Relaxed surfaces of CuPt7Te8Sn8 (P1)

Miller indices refer to the conventional cell with roughly a = 6.5 Å, b = 6.6 Å, c = 13.1 Å, alpha = 90.0°, beta = 90.0°, gamma = 90.0°. A slab's termination, or an adsorbate's site, needn't be the most stable one. Unless it was free, the lattice is the bulk crystal's, which may come from another functional.

A (001) slab (1 Cu, 7 Pt, 8 Sn and 8 Te atoms), relaxed in RPBE with the first 12 atoms held:
24
Lattice="6.6637 0 0 -0.0393 6.76 0 0 0 25.749" pbc="T T F"
Sn 5.675 1.222 10.403
Sn 4.194 4.609 10.408
Pt 6.579 5.574 11.234
Pt 3.307 2.193 11.273
Te 0.773 3.03 11.946
Te 2.439 6.391 11.968
Te 4.123 3.023 13.817
Te 5.767 6.402 13.794
Pt 6.645 2.197 14.517
Pt 3.255 5.578 14.519
Sn 0.871 4.624 15.342
Sn 2.367 1.235 15.355
Te 4.241 0.272 7.15
Te 5.752 3.641 7.161
Cu 6.59 1.252 7.92
Pt 3.315 4.61 7.938
Sn 2.451 2.125 8.617
Sn 0.848 5.514 8.615
Sn 5.742 2.198 17.17
Sn 4.167 5.586 17.171
Pt 3.271 1.284 17.809
Pt -0.02 4.664 17.801
Te 0.841 0.343 18.617
Te 2.416 3.722 18.61

A (001) slab (1 Cu, 7 Pt, 8 Sn and 8 Te atoms), relaxed in RPBE with the first 12 atoms held:
24
Lattice="6.6637 0 0 -0.0393 6.76 0 0 0 25.749" pbc="T T F"
Te 0.841 0.343 5.882
Te 2.416 3.722 5.889
Pt 3.271 1.284 6.69
Pt -0.02 4.664 6.698
Sn 5.742 2.198 7.329
Sn 4.167 5.586 7.328
Sn 2.367 1.235 9.144
Sn 0.871 4.624 9.157
Pt 6.645 2.197 9.982
Pt 3.255 5.578 9.98
Te 4.123 3.023 10.683
Te 5.767 6.402 10.705
Te 2.44 6.392 12.546
Te 0.78 3.03 12.551
Pt 3.265 2.162 13.254
Pt 6.622 5.566 13.279
Sn 5.64 1.193 14.01
Sn 4.248 4.553 13.982
Sn 2.46 2.138 15.9
Sn 0.909 5.535 15.876
Cu 6.616 1.252 16.517
Pt 3.377 4.618 16.491
Te 4.288 0.274 17.293
Te 5.796 3.643 17.27

A (001) slab with CO added as an adsorbate (1 C, 1 Cu, 1 O, 7 Pt, 8 Sn and 8 Te atoms), relaxed in RPBE with the first 12 atoms held:
26
Lattice="6.6637 0 0 -0.0393 6.76 0 0 0 25.749" pbc="T T F"
Te 4.241 0.272 5.9
Te 5.752 3.641 5.911
Cu 6.59 1.252 6.67
Pt 3.315 4.61 6.688
Sn 2.451 2.125 7.367
Sn 0.848 5.514 7.365
Sn 5.675 1.222 9.153
Sn 4.194 4.609 9.158
Pt 3.307 2.193 10.023
Pt 6.579 5.574 9.984
Te 0.773 3.03 10.696
Te 2.439 6.391 10.718
Te 5.761 6.401 12.54
Te 4.107 2.995 12.566
Pt 6.623 2.158 13.278
Pt 3.269 5.589 13.262
Sn 0.911 4.57 13.965
Sn 2.359 1.222 14.161
Sn 4.107 5.502 15.848
Sn 5.697 2.197 15.853
Pt 6.581 4.653 16.442
Pt 3.269 1.227 16.73
Te 0.711 0.315 17.293
Te 2.296 3.789 17.368
C 3.886 0.978 18.553
O 4.185 0.815 19.655

A (001) slab with CO added as an adsorbate (1 C, 1 Cu, 1 O, 7 Pt, 8 Sn and 8 Te atoms), relaxed in RPBE with the first 12 atoms held:
26
Lattice="6.6637 0 0 -0.0393 6.76 0 0 0 25.749" pbc="T T F"
Te 0.841 0.343 5.882
Te 2.416 3.722 5.889
Pt 3.271 1.284 6.69
Pt -0.02 4.664 6.698
Sn 5.742 2.198 7.329
Sn 4.167 5.586 7.328
Sn 2.367 1.235 9.144
Sn 0.871 4.624 9.157
Pt 6.645 2.197 9.982
Pt 3.255 5.578 9.98
Te 4.123 3.023 10.683
Te 5.767 6.402 10.705
Te 0.796 3.042 12.541
Te 2.455 6.373 12.544
Pt 3.296 2.2 13.225
Pt 6.612 5.553 13.278
Sn 5.653 1.207 13.957
Sn 4.225 4.594 14.134
Sn 2.527 2.057 15.825
Sn 0.934 5.544 15.83
Cu 0.042 1.252 16.459
Pt 3.366 4.559 16.727
Te 4.419 0.347 17.316
Te 5.949 3.623 17.274
C 2.76 4.296 18.552
O 2.474 4.127 19.657

A (001) slab (1 Cu, 7 Pt, 8 Sn and 8 Te atoms), relaxed in RPBE with the first 12 atoms held:
24
Lattice="6.6637 0 0 -0.0393 6.76 0 0 0 25.749" pbc="T T F"
Te 4.241 0.272 5.9
Te 5.752 3.641 5.911
Cu 6.59 1.252 6.67
Pt 3.315 4.61 6.688
Sn 2.451 2.125 7.367
Sn 0.848 5.514 7.365
Sn 5.675 1.222 9.153
Sn 4.194 4.609 9.158
Pt 3.307 2.193 10.023
Pt 6.579 5.574 9.984
Te 0.773 3.03 10.696
Te 2.439 6.391 10.718
Te 4.124 2.993 12.573
Te 5.781 6.369 12.556
Pt 6.607 2.142 13.285
Pt 3.306 5.53 13.284
Sn 2.327 1.147 14.016
Sn 0.932 4.524 14.004
Sn 5.726 2.159 15.923
Sn 4.198 5.547 15.921
Pt 3.26 1.232 16.493
Pt 0.006 4.612 16.484
Te 0.852 0.286 17.301
Te 2.421 3.666 17.295
